Relaxed structures from a DFT study of these cases:
- the reaction O-H* + RuCp2 → O-Ru(C5H5)* + CpH (RuCp2 = bis(cyclopentadienyl)ruthenium) on amorphous SiO2 with 4.1 OH per nm²
- bis(cyclopentadienyl)ruthenium adsorbed on amorphous SiO2 with 4.1 OH per nm²

They can include metastable forms and reference structures, such as a clean host or a free molecule. Learned potentials proposed many of the starting structures, and made any amorphous part.

A slab (C10H22O60RuSi29), relaxed in r2SCAN+rVV10 with the first 34 atoms held:
122
Lattice="12.0481 0 0 -0.1842 12.0409 0 0 0 30" pbc="T T F"
H 6.495 8.504 6
H 1.397 2.37 6.221
H 5.891 4.253 6.189
H 11.44 11.547 6.236
O 0.269 11.59 6.618
O 0.771 2.226 6.933
O 8.161 3.645 7.092
H 10.634 4.226 7.212
Si 6.606 3.958 7.436
Si 6.571 8.685 7.449
Si 0.771 0.764 7.654
O 7.192 10.182 7.744
H 2.94 4.14 7.884
Si 9.444 3.98 8.027
O 5.941 2.668 8.148
O 7.549 7.546 8.092
O 5.076 8.57 8.086
O 2.237 0.405 8.21
O 6.488 5.182 8.481
O 9.145 0.083 8.704
O 11.695 0.874 8.784
O 9.067 5.368 8.81
O 3.884 10.753 8.875
O 9.703 2.679 8.951
Si 7.654 6.183 8.968
Si 7.948 10.878 9
Si 3.326 0.06 9.346
Si 10.2 1.178 9.301
Si 4.285 9.267 9.312
O 8.806 9.659 9.647
O 2.968 8.441 9.835
O 6.863 11.426 10.101
O 5.329 9.28 10.562
O 2.308 11.819 10.685
Si 3.011 4.286 9.328
O 2.985 5.881 9.473
O 4.471 1.165 9.661
Si 5.367 2.515 9.671
O 4.383 3.748 9.988
O 1.801 3.555 10.126
O 7.319 6.415 10.536
Si 2.84 7.023 10.574
O 6.531 2.622 10.81
O 10.357 1.098 10.903
Si 9.196 9.468 11.214
O 1.39 6.816 11.279
O 10.686 9.983 11.5
Si 1.303 3.303 11.648
O 11.732 3.281 11.562
O 4.127 7.027 11.574
O 8.999 7.955 11.711
Si 7.108 11.49 11.705
O 9.046 3.178 11.784
Si 10.456 2.361 11.922
Si 4.96 8.396 11.908
O 7.969 0.86 12.038
Si 7.61 2.433 12.012
Si 7.655 7.078 11.965
Si 2.008 0.274 12.142
O 8.175 10.355 12.1
O 1.94 1.907 12.211
O 0.338 11.763 12.392
O 6.404 7.99 12.489
O 1.724 4.584 12.585
Si 1.186 6.12 12.735
O 5.866 11.33 12.73
Si 11.414 10.56 12.821
O 3.972 9.254 12.85
O 7.942 6.047 13.17
O 2.77 11.62 13.267
O 10.735 1.826 13.415
O 11.74 6.095 13.379
O 0.202 9.297 13.393
O 7.127 2.759 13.522
O 1.973 7.173 13.709
O 10.331 11.213 13.858
Si 3.375 10.273 13.955
Si 1.173 8.443 14.376
Si 5.957 11.283 14.381
Si 10.313 0.681 14.483
H 8.026 10.43 14.523
H 0.68 3.034 14.593
Si 8.258 6.461 14.724
O 9.731 7.169 14.736
O 8.764 0.971 14.827
Si 7.389 1.862 14.879
Si 11.215 6.57 14.865
O 2.283 9.496 14.88
O 7.137 10.267 14.861
O 4.574 10.681 14.94
O 6.238 0.731 14.963
H 7.054 8.345 15.126
C 1.501 3.043 15.294
O 7.142 7.411 15.369
O 0.184 7.716 15.445
O 8.365 5.113 15.631
H 1.971 5.234 15.551
H 1.876 0.863 15.653
O 11.264 0.71 15.779
C 2.144 1.89 15.845
C 2.168 4.202 15.805
H 9.279 4.945 15.925
O 11.085 5.305 15.875
H 7.545 3.718 16.055
H 11.621 1.526 16.166
O 7.299 2.779 16.184
H 11.834 4.796 16.246
C 3.198 2.338 16.694
C 3.211 3.763 16.672
H 3.898 4.399 17.208
H 3.873 1.707 17.251
Ru 1.289 3.081 17.465
H 10.375 3.011 17.699
C 11.293 3.037 18.269
H 11.76 0.866 18.555
H 11.644 5.229 18.581
C 12.015 1.898 18.742
C 11.959 4.21 18.745
C 1.075 2.367 19.509
C 1.041 3.795 19.51
H 1.815 1.751 19.994
H 1.746 4.446 20.002

A slab (C10H22O60RuSi29), relaxed in r2SCAN+rVV10 with the first 34 atoms held:
122
Lattice="12.0481 0 0 -0.1842 12.0409 0 0 0 30" pbc="T T F"
H 6.495 8.504 6
H 1.397 2.37 6.221
H 5.891 4.253 6.189
H 11.44 11.547 6.236
O 0.269 11.59 6.618
O 0.771 2.226 6.933
O 8.161 3.645 7.092
H 10.634 4.226 7.212
Si 6.606 3.958 7.436
Si 6.571 8.685 7.449
Si 0.771 0.764 7.654
O 7.192 10.182 7.744
H 2.94 4.14 7.884
Si 9.444 3.98 8.027
O 5.941 2.668 8.148
O 7.549 7.546 8.092
O 5.076 8.57 8.086
O 2.237 0.405 8.21
O 6.488 5.182 8.481
O 9.145 0.083 8.704
O 11.695 0.874 8.784
O 9.067 5.368 8.81
O 3.884 10.753 8.875
O 9.703 2.679 8.951
Si 7.654 6.183 8.968
Si 7.948 10.878 9
Si 3.326 0.06 9.346
Si 10.2 1.178 9.301
Si 4.285 9.267 9.312
O 8.806 9.659 9.647
O 2.968 8.441 9.835
O 6.863 11.426 10.101
O 5.329 9.28 10.562
O 2.308 11.819 10.685
Si 3.014 4.299 9.33
O 3.01 5.894 9.472
O 4.472 1.164 9.662
Si 5.367 2.515 9.671
O 4.38 3.744 9.99
O 1.796 3.603 10.146
O 7.324 6.42 10.537
Si 2.847 7.025 10.583
O 6.531 2.626 10.812
O 10.364 1.102 10.902
Si 9.204 9.47 11.209
O 1.407 6.791 11.299
O 10.697 9.992 11.456
O 11.733 3.288 11.573
O 4.13 7.037 11.589
Si 1.301 3.323 11.664
O 9.009 7.957 11.715
Si 7.118 11.489 11.705
O 9.051 3.18 11.787
Si 10.46 2.36 11.928
Si 4.966 8.406 11.915
O 7.98 0.861 12.021
Si 7.616 2.431 12.009
Si 7.663 7.081 11.966
Si 2.015 0.294 12.137
O 8.184 10.354 12.097
O 1.961 1.928 12.202
O 0.337 11.803 12.371
O 6.411 7.99 12.494
O 1.715 4.579 12.642
O 5.884 11.333 12.739
Si 1.196 6.127 12.772
Si 11.43 10.577 12.772
O 3.982 9.274 12.853
O 7.957 6.042 13.165
O 0.263 9.326 13.299
O 2.785 11.652 13.26
O 10.738 1.817 13.417
O 11.748 6.125 13.416
O 7.134 2.744 13.522
O 1.979 7.199 13.727
O 10.331 11.191 13.81
Si 3.387 10.306 13.951
Si 1.188 8.5 14.342
Si 5.974 11.278 14.391
Si 10.32 0.65 14.462
H 3.146 2.683 14.454
H 8.033 10.405 14.542
Si 8.28 6.434 14.721
O 8.765 0.925 14.8
H 0.635 3.582 14.836
O 9.727 7.185 14.75
Si 7.41 1.841 14.875
Si 11.233 6.651 14.89
O 2.291 9.539 14.872
O 7.14 10.248 14.87
O 4.585 10.692 14.943
O 6.244 0.727 14.975
H 7.032 8.272 15.17
C 2.585 2.621 15.372
H 3.701 6.402 15.374
O 7.134 7.333 15.389
O 0.155 7.856 15.414
C 1.266 3.124 15.582
O 8.447 5.067 15.596
O 11.238 0.662 15.778
H 11.851 1.385 15.963
H 7.64 3.683 16.047
H 9.328 4.968 15.993
O 11.217 5.446 15.984
O 7.331 2.764 16.176
H 0.025 5.15 16.343
C 3.589 6.05 16.387
C 3.033 2.027 16.588
H 3.999 1.57 16.742
H 5.456 4.862 16.711
Ru 2.642 4.147 16.942
C 0.901 2.847 16.95
H 1.633 6.937 17.037
C 4.524 5.243 17.098
C 2.487 6.315 17.258
H -0.043 3.075 17.425
C 1.999 2.163 17.561
C 4.004 5.008 18.405
C 2.744 5.67 18.505
H 2.034 1.81 18.58
H 4.477 4.421 19.177
H 2.103 5.687 19.373

A slab (C10H22O60RuSi29), relaxed in r2SCAN+rVV10 with the first 34 atoms held:
122
Lattice="12.0481 0 0 -0.1842 12.0409 0 0 0 30" pbc="T T F"
H 6.495 8.504 6
H 1.397 2.37 6.221
H 5.891 4.253 6.189
H 11.44 11.547 6.236
O 0.269 11.59 6.618
O 0.771 2.226 6.933
O 8.161 3.645 7.092
H 10.634 4.226 7.212
Si 6.606 3.958 7.436
Si 6.571 8.685 7.449
Si 0.771 0.764 7.654
O 7.192 10.182 7.744
H 2.94 4.14 7.884
Si 9.444 3.98 8.027
O 5.941 2.668 8.148
O 7.549 7.546 8.092
O 5.076 8.57 8.086
O 2.237 0.405 8.21
O 6.488 5.182 8.481
O 9.145 0.083 8.704
O 11.695 0.874 8.784
O 9.067 5.368 8.81
O 3.884 10.753 8.875
O 9.703 2.679 8.951
Si 7.654 6.183 8.968
Si 7.948 10.878 9
Si 3.326 0.06 9.346
Si 10.2 1.178 9.301
Si 4.285 9.267 9.312
O 8.806 9.659 9.647
O 2.968 8.441 9.835
O 6.863 11.426 10.101
O 5.329 9.28 10.562
O 2.308 11.819 10.685
Si 3.01 4.293 9.332
O 3.003 5.889 9.469
O 4.472 1.164 9.662
Si 5.365 2.517 9.669
O 4.382 3.747 9.989
O 1.804 3.584 10.154
O 7.318 6.42 10.535
Si 2.85 7.022 10.578
O 6.534 2.631 10.803
O 10.356 1.095 10.903
Si 9.2 9.469 11.212
O 1.411 6.801 11.295
O 10.692 9.982 11.483
O 11.735 3.272 11.568
O 4.137 7.031 11.579
Si 1.303 3.311 11.674
O 8.999 7.958 11.713
Si 7.112 11.492 11.704
O 9.052 3.177 11.791
Si 10.46 2.354 11.927
Si 4.962 8.403 11.912
O 7.97 0.864 12.02
Si 7.613 2.436 12.002
Si 7.653 7.081 11.965
Si 2.012 0.282 12.14
O 8.187 10.364 12.103
O 1.958 1.915 12.219
O 0.335 11.783 12.37
O 6.409 8.002 12.491
O 1.703 4.577 12.636
O 5.873 11.33 12.732
Si 1.189 6.122 12.759
Si 11.442 10.556 12.793
O 3.971 9.263 12.851
O 7.933 6.045 13.166
O 0.263 9.307 13.334
O 2.765 11.628 13.272
O 10.737 1.803 13.414
O 11.724 6.152 13.356
O 7.12 2.752 13.511
O 1.981 7.168 13.734
O 10.37 11.181 13.864
Si 3.372 10.282 13.959
Si 1.185 8.453 14.367
H 8 10.376 14.447
Si 5.957 11.282 14.384
Si 10.298 0.655 14.457
H 3.823 3.277 14.741
Si 8.244 6.457 14.723
O 9.698 7.204 14.728
O 8.737 0.905 14.766
Si 11.193 6.623 14.841
Si 7.397 1.844 14.857
O 2.286 9.506 14.89
O 7.135 10.262 14.86
O 4.574 10.683 14.943
O 6.227 0.733 14.964
H 1.567 1.813 15.026
H 7.015 8.316 15.138
O 7.107 7.381 15.372
O 0.144 7.785 15.419
C 3.03 3.46 15.451
C 1.841 2.685 15.597
O 8.38 5.106 15.621
O 11.215 0.854 15.776
O 11.092 5.357 15.849
H 9.297 4.946 15.911
H 7.602 3.698 16.044
H 11.877 4.817 16.05
O 7.366 2.754 16.165
H 11.243 0.152 16.428
C 2.987 4.528 16.399
H 3.742 5.289 16.53
C 1.058 3.264 16.648
H 0.113 2.884 17.005
C 1.772 4.412 17.146
H 3.481 11.834 17.248
H 5.675 1.589 17.402
Ru 2.953 2.624 17.468
C 3.717 0.631 17.927
H 1.449 5.069 17.94
C 4.786 1.573 18.009
C 2.734 0.994 18.897
C 4.465 2.518 19.03
H 1.807 0.475 19.089
H 5.076 3.354 19.33
C 3.196 2.161 19.58
H 2.68 2.677 20.375

A slab (C10H22O60RuSi29), relaxed in r2SCAN+rVV10 with the first 34 atoms held:
122
Lattice="12.0481 0 0 -0.1842 12.0409 0 0 0 30" pbc="T T F"
H 6.495 8.504 6
H 1.397 2.37 6.221
H 5.891 4.253 6.189
H 11.44 11.547 6.236
O 0.269 11.59 6.618
O 0.771 2.226 6.933
O 8.161 3.645 7.092
H 10.634 4.226 7.212
Si 6.606 3.958 7.436
Si 6.571 8.685 7.449
Si 0.771 0.764 7.654
O 7.192 10.182 7.744
H 2.94 4.14 7.884
Si 9.444 3.98 8.027
O 5.941 2.668 8.148
O 7.549 7.546 8.092
O 5.076 8.57 8.086
O 2.237 0.405 8.21
O 6.488 5.182 8.481
O 9.145 0.083 8.704
O 11.695 0.874 8.784
O 9.067 5.368 8.81
O 3.884 10.753 8.875
O 9.703 2.679 8.951
Si 7.654 6.183 8.968
Si 7.948 10.878 9
Si 3.326 0.06 9.346
Si 10.2 1.178 9.301
Si 4.285 9.267 9.312
O 8.806 9.659 9.647
O 2.968 8.441 9.835
O 6.863 11.426 10.101
O 5.329 9.28 10.562
O 2.308 11.819 10.685
Si 3.011 4.3 9.329
O 3.011 5.895 9.469
O 4.472 1.164 9.662
Si 5.365 2.516 9.67
O 4.376 3.743 9.99
O 1.792 3.605 10.143
O 7.326 6.421 10.537
Si 2.849 7.024 10.58
O 6.529 2.632 10.808
O 10.362 1.103 10.903
Si 9.202 9.474 11.211
O 1.409 6.79 11.297
O 10.692 10.003 11.467
O 11.731 3.288 11.575
O 4.132 7.035 11.587
Si 1.3 3.323 11.661
O 9.008 7.961 11.718
Si 7.115 11.491 11.705
O 9.048 3.181 11.788
Si 10.457 2.361 11.928
Si 4.966 8.405 11.914
O 7.974 0.864 12.015
Si 7.612 2.434 12.006
Si 7.664 7.082 11.967
Si 2.017 0.294 12.137
O 8.183 10.359 12.1
O 1.961 1.928 12.197
O 0.339 11.804 12.375
O 6.41 7.99 12.495
O 1.717 4.577 12.639
O 5.881 11.331 12.739
Si 1.198 6.124 12.769
O 3.977 9.271 12.849
Si 11.431 10.582 12.782
O 7.958 6.041 13.165
O 0.257 9.325 13.304
O 2.785 11.65 13.26
O 10.732 1.819 13.418
O 11.748 6.124 13.406
O 7.122 2.745 13.517
O 1.98 7.196 13.725
O 10.352 11.205 13.837
Si 3.383 10.301 13.95
Si 1.184 8.494 14.342
H 3.209 2.752 14.355
Si 5.966 11.277 14.392
Si 10.3 0.666 14.473
H 8.031 10.425 14.569
Si 8.281 6.425 14.723
O 8.734 0.908 14.776
O 9.731 7.167 14.759
Si 7.39 1.839 14.868
H 0.67 3.508 14.866
Si 11.238 6.634 14.886
O 2.285 9.537 14.871
O 7.134 10.252 14.878
O 4.581 10.682 14.943
O 6.22 0.73 14.97
H 7.035 8.265 15.172
C 2.691 2.638 15.294
H 3.851 6.356 15.342
O 7.138 7.327 15.391
O 0.153 7.844 15.412
C 1.356 3.066 15.573
O 8.441 5.054 15.594
O 11.138 0.765 15.838
H 11.941 1.296 15.899
H 7.633 3.675 16.045
H 9.324 4.943 15.983
O 11.232 5.416 15.966
O 7.32 2.757 16.172
H 0.04 5.107 16.31
C 3.691 6.021 16.355
C 3.222 2.038 16.474
H 4.214 1.626 16.575
H 5.551 4.861 16.802
C 1.067 2.737 16.947
Ru 2.742 4.121 16.899
H 1.695 6.899 16.888
C 4.596 5.239 17.131
C 2.542 6.291 17.162
C 2.223 2.095 17.492
H 0.133 2.903 17.464
C 4.01 5.025 18.415
C 2.741 5.674 18.435
H 2.321 1.721 18.499
H 4.448 4.459 19.222
H 2.055 5.704 19.268

A slab (C10H22O60RuSi29), relaxed in r2SCAN+rVV10 with the first 34 atoms held:
122
Lattice="12.0481 0 0 -0.1842 12.0409 0 0 0 30" pbc="T T F"
H 6.495 8.504 6
H 1.397 2.37 6.221
H 5.891 4.253 6.189
H 11.44 11.547 6.236
O 0.269 11.59 6.618
O 0.771 2.226 6.933
O 8.161 3.645 7.092
H 10.634 4.226 7.212
Si 6.606 3.958 7.436
Si 6.571 8.685 7.449
Si 0.771 0.764 7.654
O 7.192 10.182 7.744
H 2.94 4.14 7.884
Si 9.444 3.98 8.027
O 5.941 2.668 8.148
O 7.549 7.546 8.092
O 5.076 8.57 8.086
O 2.237 0.405 8.21
O 6.488 5.182 8.481
O 9.145 0.083 8.704
O 11.695 0.874 8.784
O 9.067 5.368 8.81
O 3.884 10.753 8.875
O 9.703 2.679 8.951
Si 7.654 6.183 8.968
Si 7.948 10.878 9
Si 3.326 0.06 9.346
Si 10.2 1.178 9.301
Si 4.285 9.267 9.312
O 8.806 9.659 9.647
O 2.968 8.441 9.835
O 6.863 11.426 10.101
O 5.329 9.28 10.562
O 2.308 11.819 10.685
Si 3.01 4.292 9.332
O 2.996 5.887 9.472
O 4.471 1.165 9.662
Si 5.366 2.517 9.669
O 4.383 3.748 9.988
O 1.805 3.577 10.153
O 7.317 6.419 10.535
Si 2.847 7.023 10.58
O 6.533 2.631 10.805
O 10.359 1.096 10.902
Si 9.199 9.467 11.212
O 1.411 6.802 11.301
O 10.693 9.977 11.482
O 11.734 3.274 11.568
O 4.136 7.031 11.579
Si 1.302 3.31 11.673
O 8.999 7.956 11.712
Si 7.113 11.492 11.704
O 9.053 3.178 11.79
Si 10.46 2.355 11.926
Si 4.963 8.403 11.912
O 7.975 0.864 12.015
Si 7.615 2.435 12.002
Si 7.653 7.08 11.964
Si 2.012 0.281 12.14
O 8.187 10.363 12.103
O 1.953 1.913 12.225
O 0.336 11.778 12.367
O 6.409 8.002 12.491
O 1.708 4.575 12.633
O 5.876 11.338 12.735
Si 1.191 6.119 12.764
Si 11.446 10.549 12.79
O 3.973 9.264 12.851
O 7.931 6.044 13.166
O 0.271 9.301 13.328
O 2.765 11.627 13.271
O 10.737 1.8 13.411
O 11.729 6.145 13.367
O 7.127 2.744 13.514
O 1.986 7.162 13.74
O 10.378 11.173 13.865
Si 3.373 10.282 13.957
Si 1.189 8.45 14.367
Si 5.958 11.284 14.387
Si 10.307 0.648 14.454
H 8.002 10.382 14.468
Si 8.245 6.462 14.721
O 9.699 7.21 14.72
O 8.744 0.89 14.764
Si 11.192 6.626 14.847
Si 7.409 1.837 14.859
H 3.675 3.701 14.927
O 2.289 9.506 14.89
O 7.13 10.256 14.861
O 4.573 10.688 14.942
O 6.234 0.732 14.978
H 1.522 2.072 15.034
H 7.017 8.324 15.136
O 7.108 7.387 15.369
O 0.145 7.79 15.421
O 8.382 5.114 15.622
C 1.742 2.885 15.707
C 2.877 3.75 15.652
O 11.23 0.856 15.766
H 9.298 4.962 15.92
O 11.078 5.373 15.868
H 7.625 3.699 16.034
H 11.855 4.853 16.138
O 7.4 2.752 16.164
H 11.321 0.134 16.39
C 2.773 4.694 16.719
C 0.929 3.287 16.818
H 3.478 5.48 16.939
H 3.64 12.01 16.999
H 0.007 2.818 17.122
H 5.669 1.887 17.434
C 1.572 4.413 17.446
Ru 2.865 2.68 17.56
C 3.791 0.714 17.779
C 4.774 1.722 18.011
H 1.208 4.954 18.307
C 2.764 0.865 18.761
H 1.883 0.25 18.859
C 4.356 2.496 19.135
C 3.113 1.968 19.601
H 4.887 3.335 19.557
H 2.54 2.333 20.439

A slab (C10H22O60RuSi29), relaxed in r2SCAN+rVV10 with the first 34 atoms held:
122
Lattice="12.0481 0 0 -0.1842 12.0409 0 0 0 30" pbc="T T F"
H 6.495 8.504 6
H 1.397 2.37 6.221
H 5.891 4.253 6.189
H 11.44 11.547 6.236
O 0.269 11.59 6.618
O 0.771 2.226 6.933
O 8.161 3.645 7.092
H 10.634 4.226 7.212
Si 6.606 3.958 7.436
Si 6.571 8.685 7.449
Si 0.771 0.764 7.654
O 7.192 10.182 7.744
H 2.94 4.14 7.884
Si 9.444 3.98 8.027
O 5.941 2.668 8.148
O 7.549 7.546 8.092
O 5.076 8.57 8.086
O 2.237 0.405 8.21
O 6.488 5.182 8.481
O 9.145 0.083 8.704
O 11.695 0.874 8.784
O 9.067 5.368 8.81
O 3.884 10.753 8.875
O 9.703 2.679 8.951
Si 7.654 6.183 8.968
Si 7.948 10.878 9
Si 3.326 0.06 9.346
Si 10.2 1.178 9.301
Si 4.285 9.267 9.312
O 8.806 9.659 9.647
O 2.968 8.441 9.835
O 6.863 11.426 10.101
O 5.329 9.28 10.562
O 2.308 11.819 10.685
Si 3.014 4.299 9.33
O 3.013 5.894 9.47
O 4.472 1.163 9.662
Si 5.367 2.514 9.671
O 4.38 3.743 9.99
O 1.796 3.603 10.145
O 7.325 6.419 10.537
Si 2.847 7.024 10.581
O 6.531 2.625 10.812
O 10.363 1.103 10.903
Si 9.204 9.47 11.209
O 1.406 6.789 11.295
O 10.697 9.992 11.457
O 11.733 3.289 11.573
O 4.129 7.037 11.59
Si 1.301 3.323 11.663
O 9.009 7.957 11.715
Si 7.118 11.489 11.704
O 9.05 3.18 11.786
Si 10.46 2.361 11.928
Si 4.966 8.406 11.914
O 7.981 0.86 12.022
Si 7.616 2.431 12.009
Si 7.664 7.081 11.967
Si 2.014 0.293 12.137
O 8.183 10.353 12.097
O 1.96 1.928 12.2
O 0.337 11.802 12.373
O 6.411 7.99 12.493
O 1.716 4.579 12.64
O 5.883 11.334 12.738
Si 1.196 6.127 12.769
Si 11.428 10.578 12.773
O 3.982 9.275 12.851
O 7.959 6.044 13.167
O 0.258 9.327 13.304
O 2.786 11.652 13.26
O 10.737 1.82 13.418
O 11.75 6.123 13.417
O 7.133 2.743 13.522
O 1.979 7.203 13.719
O 10.326 11.194 13.808
Si 3.388 10.306 13.95
Si 1.188 8.501 14.342
Si 5.975 11.275 14.39
Si 10.322 0.652 14.463
H 3.122 2.638 14.455
H 8.032 10.392 14.525
Si 8.285 6.434 14.722
O 8.769 0.933 14.807
H 0.627 3.582 14.835
O 9.733 7.182 14.752
Si 7.41 1.842 14.877
Si 11.239 6.648 14.893
O 2.293 9.539 14.871
O 7.141 10.243 14.866
O 4.586 10.691 14.943
O 6.248 0.723 14.978
H 7.039 8.273 15.173
H 3.639 6.391 15.34
C 2.562 2.592 15.375
O 7.143 7.335 15.393
O 0.164 7.849 15.418
C 1.252 3.121 15.584
O 8.453 5.063 15.593
O 11.252 0.653 15.771
H 11.84 1.39 15.977
H 7.641 3.684 16.048
H 9.334 4.964 15.989
O 11.223 5.442 15.986
O 7.322 2.767 16.175
H 0.032 5.149 16.345
C 3.574 6.028 16.353
C 3.003 2 16.595
H 5.448 4.827 16.577
H 3.961 1.527 16.75
Ru 2.647 4.126 16.931
C 0.885 2.858 16.955
C 4.537 5.21 17.011
H 1.652 6.915 17.1
C 2.513 6.288 17.277
H 11.994 3.104 17.43
C 1.972 2.159 17.569
C 4.077 4.963 18.339
C 2.827 5.63 18.505
H 2.004 1.813 18.59
H 4.582 4.363 19.081
H 2.228 5.641 19.402

A slab (H12O60Si29), relaxed in r2SCAN+rVV10 with the first 34 atoms held:
101
Lattice="12.0481 0 0 -0.1842 12.0409 0 0 0 30" pbc="T T F"
H 6.495 8.504 6
H 1.397 2.37 6.221
H 5.891 4.253 6.189
H 11.44 11.547 6.236
O 0.269 11.59 6.618
O 0.771 2.226 6.933
O 8.161 3.645 7.092
H 10.634 4.226 7.212
Si 6.606 3.958 7.436
Si 6.571 8.685 7.449
Si 0.771 0.764 7.654
O 7.192 10.182 7.744
H 2.94 4.14 7.884
Si 9.444 3.98 8.027
O 5.941 2.668 8.148
O 7.549 7.546 8.092
O 5.076 8.57 8.086
O 2.237 0.405 8.21
O 6.488 5.182 8.481
O 9.145 0.083 8.704
O 11.695 0.874 8.784
O 9.067 5.368 8.81
O 3.884 10.753 8.875
O 9.703 2.679 8.951
Si 7.654 6.183 8.968
Si 7.948 10.878 9
Si 3.326 0.06 9.346
Si 10.2 1.178 9.301
Si 4.285 9.267 9.312
O 8.806 9.659 9.647
O 2.968 8.441 9.835
O 6.863 11.426 10.101
O 5.329 9.28 10.562
O 2.308 11.819 10.685
Si 3.016 4.297 9.329
O 3.014 5.893 9.455
O 4.472 1.164 9.661
Si 5.362 2.516 9.667
O 4.387 3.75 9.988
O 1.812 3.587 10.153
O 7.314 6.423 10.531
Si 2.849 7.019 10.572
O 6.524 2.616 10.814
O 10.338 1.092 10.903
Si 9.199 9.467 11.214
O 1.407 6.78 11.274
O 11.732 3.272 11.536
O 10.681 9.996 11.502
O 4.137 7.025 11.572
Si 1.301 3.312 11.669
O 8.997 7.956 11.712
Si 7.106 11.483 11.702
O 9.039 3.181 11.761
Si 10.453 2.368 11.905
Si 4.961 8.397 11.91
Si 7.612 2.437 12.002
Si 7.653 7.076 11.964
Si 2.006 0.279 12.142
O 7.946 0.858 12.072
O 8.182 10.361 12.104
O 1.948 1.913 12.219
O 0.327 11.788 12.372
O 6.408 7.995 12.494
O 1.691 4.572 12.64
Si 1.17 6.122 12.747
O 5.859 11.298 12.716
Si 11.424 10.574 12.816
O 3.968 9.253 12.85
O 7.935 6.022 13.145
O 11.709 6.154 13.337
O 2.759 11.615 13.268
O 10.709 1.84 13.4
O 0.228 9.324 13.37
O 7.15 2.773 13.527
O 1.964 7.178 13.707
O 10.351 11.23 13.872
Si 3.357 10.264 13.958
Si 1.16 8.443 14.375
H 7.993 10.3 14.41
Si 5.953 11.23 14.361
Si 10.337 0.699 14.476
Si 8.264 6.386 14.713
O 9.699 7.157 14.728
Si 7.392 1.824 14.831
O 7.135 10.227 14.846
O 6.259 0.69 14.932
O 8.797 1.016 14.888
Si 11.198 6.57 14.855
O 2.277 9.489 14.887
O 4.566 10.671 14.937
H 7.005 8.209 15.18
O 7.111 7.273 15.396
O 0.142 7.747 15.421
O 8.526 5.036 15.561
O 11.32 0.775 15.754
H 7.849 4.387 15.813
O 11.257 5.292 15.84
H 10.372 4.926 15.996
O 7.214 2.825 16.105
H 11.483 1.63 16.157
H 6.933 2.451 16.941

A slab (C5H16O60RuSi29), relaxed in r2SCAN+rVV10 with the first 34 atoms held:
111
Lattice="12.0481 0 0 -0.1842 12.0409 0 0 0 30" pbc="T T F"
H 6.495 8.504 6
H 1.397 2.37 6.221
H 5.891 4.253 6.189
H 11.44 11.547 6.236
O 0.269 11.59 6.618
O 0.771 2.226 6.933
O 8.161 3.645 7.092
H 10.634 4.226 7.212
Si 6.606 3.958 7.436
Si 6.571 8.685 7.449
Si 0.771 0.764 7.654
O 7.192 10.182 7.744
H 2.94 4.14 7.884
Si 9.444 3.98 8.027
O 5.941 2.668 8.148
O 7.549 7.546 8.092
O 5.076 8.57 8.086
O 2.237 0.405 8.21
O 6.488 5.182 8.481
O 9.145 0.083 8.704
O 11.695 0.874 8.784
O 9.067 5.368 8.81
O 3.884 10.753 8.875
O 9.703 2.679 8.951
Si 7.654 6.183 8.968
Si 7.948 10.878 9
Si 3.326 0.06 9.346
Si 10.2 1.178 9.301
Si 4.285 9.267 9.312
O 8.806 9.659 9.647
O 2.968 8.441 9.835
O 6.863 11.426 10.101
O 5.329 9.28 10.562
O 2.308 11.819 10.685
Si 3.018 4.296 9.33
O 3.014 5.892 9.467
O 4.468 1.166 9.66
Si 5.365 2.514 9.664
O 4.387 3.749 9.99
O 1.812 3.589 10.154
O 7.337 6.407 10.545
Si 2.843 7.022 10.576
O 6.54 2.621 10.784
O 10.374 1.102 10.899
Si 9.189 9.478 11.22
O 1.399 6.787 11.28
O 10.674 10.005 11.51
O 11.743 3.286 11.557
O 4.122 7.036 11.59
O 9.058 3.198 11.735
Si 1.309 3.315 11.672
O 9.006 7.963 11.722
Si 7.113 11.504 11.706
Si 10.46 2.375 11.905
Si 4.961 8.406 11.911
O 8.006 0.867 11.992
Si 7.633 2.435 11.968
Si 7.663 7.083 11.973
Si 2.008 0.285 12.139
O 8.158 10.353 12.103
O 1.963 1.92 12.221
O 0.33 11.795 12.365
O 6.404 7.989 12.481
O 1.712 4.578 12.641
Si 1.173 6.118 12.749
O 5.868 11.396 12.738
Si 11.428 10.584 12.815
O 3.991 9.272 12.863
O 7.942 6.086 13.215
O 11.707 6.132 13.348
O 2.758 11.626 13.268
O 10.698 1.85 13.405
O 0.238 9.33 13.368
O 7.145 2.763 13.465
O 1.956 7.178 13.715
H 4.62 5.521 13.824
O 10.38 11.234 13.888
Si 3.376 10.289 13.961
H 4.228 2.895 14.347
Si 1.171 8.46 14.373
Si 5.935 11.385 14.393
Si 10.295 0.703 14.468
O 8.725 0.922 14.782
C 4.458 5.09 14.802
Si 8.183 6.565 14.766
H 8.033 10.759 14.794
Si 7.41 1.921 14.867
Si 11.262 6.529 14.88
O 9.736 7.013 14.873
O 2.298 9.493 14.886
O 7.14 10.412 14.903
O 4.57 10.733 14.937
O 6.194 0.841 14.962
H 7.206 8.638 15.048
C 4.248 3.689 15.08
O 7.19 7.696 15.291
O 0.149 7.763 15.43
O 11.217 0.808 15.792
H 8.357 4.45 15.782
O 11.463 5.21 15.808
O 7.903 5.326 15.799
Ru 5.991 4.348 16.021
C 4.428 5.802 16.039
O 7.518 2.933 16.071
H 4.603 6.859 16.165
H 11.184 1.625 16.293
C 4.109 3.533 16.492
H 11.826 5.341 16.685
H 3.967 2.603 17.02
C 4.25 4.84 17.082
H 4.25 5.055 18.141
